Relaxed point defects in Cd4BeTe5 (I-4)

Each is one defect in a periodic cell, named by the atoms that it adds and removes. Nearby atoms may have rearranged, and its site needn't be the most stable one. Unless it was free, the lattice is the bulk crystal's, which may come from another functional.

Sb in place of one Te atom (Be5Cd20SbTe24, charge +1), loosely relaxed in r2SCAN+rVV10:
50
Lattice="0 9.9766 0 -9.9766 0 0 -4.9883 4.9883 15.9059" pbc="T T T"
Cd -4 7.875 0.014
Be -9.976 9.921 0.049
Cd -6.084 1.953 0.119
Te -1.853 9.064 1.403
Te -8.169 0.654 1.575
Te -9.995 4.931 1.579
Te -4.073 3.089 1.723
Te -5.917 6.731 1.733
Cd -9.004 2.842 3.149
Be -4.996 4.896 3.057
Cd -1.048 7.017 3.151
Cd -2.93 10.951 3.197
Cd -7.143 8.631 3.396
Te -6.758 3.983 4.464
Te -3.277 5.88 4.478
Te -5.06 9.953 4.765
Te -10.866 1.803 4.989
Sb -9.469 7.983 5.268
Cd -7.263 6.226 5.961
Cd -2.012 4.095 6.215
Cd -3.864 7.954 6.316
Cd -5.907 2.11 6.386
Be -10.067 10.042 6.526
Te -9.86 5.774 7.211
Te -8.134 10.929 7.754
Te -11.928 9.318 7.874
Te -4 3.282 8.089
Te -5.745 6.924 8.164
Be -4.926 5.036 9.493
Cd -11.001 7.2 9.461
Cd -7.09 8.987 9.549
Cd -3.044 11.142 9.66
Cd -8.749 12.582 9.872
Te -6.772 4.208 10.934
Te -13.049 5.861 10.881
Te -5.046 9.989 11.2
Te -9.103 8.139 11.321
Te -10.907 11.785 11.41
Cd -13.902 7.869 12.694
Cd -12.069 4.011 12.77
Cd -7.901 6.04 12.795
Be -10.003 9.917 12.772
Cd -6.06 12.093 12.763
Te -8.18 10.832 14.138
Te -11.795 8.995 14.18
Te -9.979 4.979 14.341
Te -5.79 6.767 14.508
Te -14.101 13.126 14.507
Cd -7.048 8.903 15.852
Cd -12.941 10.936 15.855

Sb in place of one Te atom (Be10Cd40SbTe49, charge -1), relaxed in r2SCAN+rVV10:
100
Lattice="-9.9766 9.9766 6.3624 4.9883 14.965 3.1812 -9.9766 0 -12.7248" pbc="T T T"
Cd -8.943 2.938 -9.543
Cd -7.186 8.909 -9.452
Be -4.99 14.965 -9.535
Cd -10.904 7.108 -9.439
Te -13.15 5.857 -8.161
Te -6.809 4.125 -8.127
Te -6.818 14.092 -8.137
Te -14.957 9.983 -7.95
Te -4.989 9.982 -7.972
Sb -9.137 8.21 -7.702
Te -10.859 11.832 -7.748
Cd -6.015 2.095 -6.362
Cd -7.926 6.134 -6.435
Cd -13.915 7.892 -6.371
Cd -3.994 7.919 -6.356
Cd -6.007 12.039 -6.364
Cd -15.983 12.064 -6.359
Cd -12.063 13.964 -6.364
Be -9.983 9.999 -6.345
Cd -7.892 15.994 -6.349
Be -9.988 19.953 -6.348
Te -18.13 10.856 -4.957
Te -11.817 19.085 -4.958
Te -11.817 9.128 -4.936
Te -8.154 10.879 -4.939
Te -9.953 4.984 -4.772
Te -9.979 14.981 -4.759
Te -4.116 3.172 -4.569
Te -5.86 6.795 -4.574
Te -4.121 13.147 -4.573
Te -14.09 13.152 -4.576
Te -15.839 16.813 -4.561
Te -5.855 16.808 -4.573
Cd -2.909 1.031 -3.175
Be -4.979 5.001 -3.167
Cd -10.991 7.065 -3.207
Cd -7.069 8.946 -3.205
Cd -12.904 11.005 -3.162
Cd -2.91 11.005 -3.17
Cd -8.944 12.902 -3.165
Be -14.975 14.972 -3.179
Be -4.984 14.978 -3.174
Cd -11 17.062 -3.17
Cd -7.059 18.971 -3.174
Cd -12.882 20.983 -3.158
Te -6.81 4.126 -1.775
Te -3.157 5.869 -1.767
Te -6.803 14.111 -1.762
Te -3.162 15.846 -1.769
Te -13.147 15.852 -1.775
Te -14.977 9.975 -1.572
Te -5.002 9.979 -1.597
Te -0.87 1.827 -1.395
Te -9.108 8.163 -1.404
Te -10.854 11.819 -1.389
Te -0.874 11.81 -1.396
Te -9.1 18.145 -1.392
Te -10.831 21.792 -1.394
Cd -2.072 3.975 0.011
Cd -7.896 6.028 0.006
Cd -3.955 7.917 0.009
Be -9.974 9.987 0
Be -0.004 9.986 0.015
Cd -6.001 12.061 0.004
Cd -2.08 13.948 0.007
Cd -12.066 13.958 0.005
Cd -7.893 16.009 0.014
Cd -3.978 17.888 0.006
Be -9.975 19.963 0.012
Cd -12.06 23.92 0.005
Te -11.798 9.118 1.398
Te -1.817 9.089 1.406
Te 1.834 10.849 1.395
Te -8.15 10.858 1.406
Te -11.804 19.087 1.405
Te -8.145 20.835 1.404
Te -0.017 5.002 1.599
Te -9.978 14.975 1.593
Te 0.003 14.967 1.595
Te -5.859 6.82 1.788
Te -4.11 13.139 1.796
Te -5.86 16.796 1.801
Cd -7.066 8.96 3.195
Cd -2.883 10.986 3.184
Cd -8.952 12.896 3.187
Cd 1.021 12.865 3.177
Be -4.987 14.967 3.191
Cd -10.996 17.059 3.19
Cd -1.018 17.056 3.18
Cd -7.075 18.94 3.193
Cd -8.951 22.862 3.188
Te -6.816 14.106 4.593
Te -3.167 15.861 4.578
Te -4.987 19.966 4.77
Te -9.101 18.133 4.978
Te 0.87 18.133 4.971
Cd -7.896 15.992 6.404
Cd -3.984 17.878 6.373
Cd -6.028 22.042 6.365
Te -4.118 23.121 8.146

Sb in place of one Te atom (Be10Cd40SbTe49, atomic moments summing to 0.5 μB), relaxed in r2SCAN+rVV10:
100
Lattice="-9.9766 9.9766 6.3624 4.9883 14.965 3.1812 -9.9766 0 -12.7248" pbc="T T T"
Te -9.979 5.001 -11.123
Cd -8.945 2.925 -9.545
Be -14.955 4.99 -9.538
Cd -10.925 7.136 -9.524
Cd -7.087 8.819 -9.512
Be -4.985 14.962 -9.531
Te -13.117 5.871 -8.159
Te -6.787 4.106 -8.14
Te -6.812 14.09 -8.135
Te -14.958 9.978 -7.951
Te -5.029 9.954 -7.936
Sb -9.168 8.18 -7.663
Te -10.854 11.811 -7.743
Cd -7.788 6.118 -6.431
Cd -13.946 7.887 -6.37
Cd -15.98 12.061 -6.362
Cd -12.051 13.955 -6.363
Cd -6.002 2.082 -6.347
Cd -3.946 7.897 -6.348
Be -10.009 9.996 -6.293
Cd -6.021 12.057 -6.345
Cd -7.886 15.99 -6.347
Te -18.123 10.854 -4.958
Te -11.794 19.087 -4.95
Te -11.837 9.107 -4.924
Te -8.163 10.873 -4.929
Te -9.923 5.049 -4.835
Te -9.972 14.97 -4.763
Te -4.102 3.162 -4.566
Te -14.075 13.132 -4.581
Te -4.114 13.138 -4.569
Te -15.804 16.755 -4.594
Te -5.847 16.799 -4.573
Te -5.817 6.811 -4.546
Cd -2.899 1.022 -3.165
Be -4.964 4.982 -3.157
Cd -10.98 7.064 -3.183
Cd -7.067 8.958 -3.186
Cd -2.892 11.002 -3.163
Cd -8.948 12.905 -3.151
Be -14.941 14.943 -3.176
Be -4.981 14.97 -3.173
Cd -10.979 17.052 -3.172
Cd -7.045 18.955 -3.18
Cd -12.908 20.965 -3.165
Cd -12.895 11.009 -3.139
Te -6.805 4.121 -1.775
Te -3.144 5.857 -1.765
Te -6.799 14.105 -1.763
Te -13.124 15.841 -1.778
Te -3.16 15.847 -1.771
Te -14.973 9.966 -1.569
Te -4.991 9.984 -1.597
Te -0.86 1.824 -1.391
Te -9.095 8.153 -1.391
Te -10.845 11.8 -1.375
Te -0.851 11.807 -1.388
Te -9.079 18.142 -1.397
Te -10.862 21.775 -1.394
Cd -2.065 3.966 0.013
Cd -7.885 6.019 0.012
Cd -3.973 7.901 -0.008
Be -9.97 9.969 0.019
Be 0.001 9.971 0.015
Cd -6.001 12.058 0.008
Cd -12.049 13.949 0.014
Cd -2.075 13.945 0.006
Cd -7.884 16 0.015
Cd -3.957 17.916 -0.028
Be -9.964 19.958 0.004
Cd -12.06 23.924 0.009
Te -11.793 9.09 1.423
Te -1.84 9.106 1.382
Te -8.145 10.85 1.41
Te -11.78 19.087 1.409
Te -8.134 20.825 1.398
Te 1.82 10.793 1.454
Te -9.966 14.972 1.595
Te 0.011 14.952 1.598
Te -5.854 6.816 1.793
Te -4.105 13.14 1.791
Te -5.837 16.813 1.775
Cd -7.066 8.954 3.194
Cd -2.891 10.992 3.187
Cd -8.946 12.89 3.186
Cd 1.025 12.868 3.194
Be -4.976 14.974 3.175
Cd -10.986 17.048 3.193
Cd -1.007 17.045 3.178
Cd -7.065 18.929 3.19
Cd -8.937 22.856 3.186
Te -6.8 14.099 4.577
Te -3.154 15.846 4.574
Te -4.987 19.962 4.778
Te -9.09 18.128 4.977
Te 0.879 18.127 4.971
Cd -3.946 17.882 6.35
Cd -7.901 15.971 6.373
Cd -6.023 22.011 6.395
Te -4.118 23.111 8.156
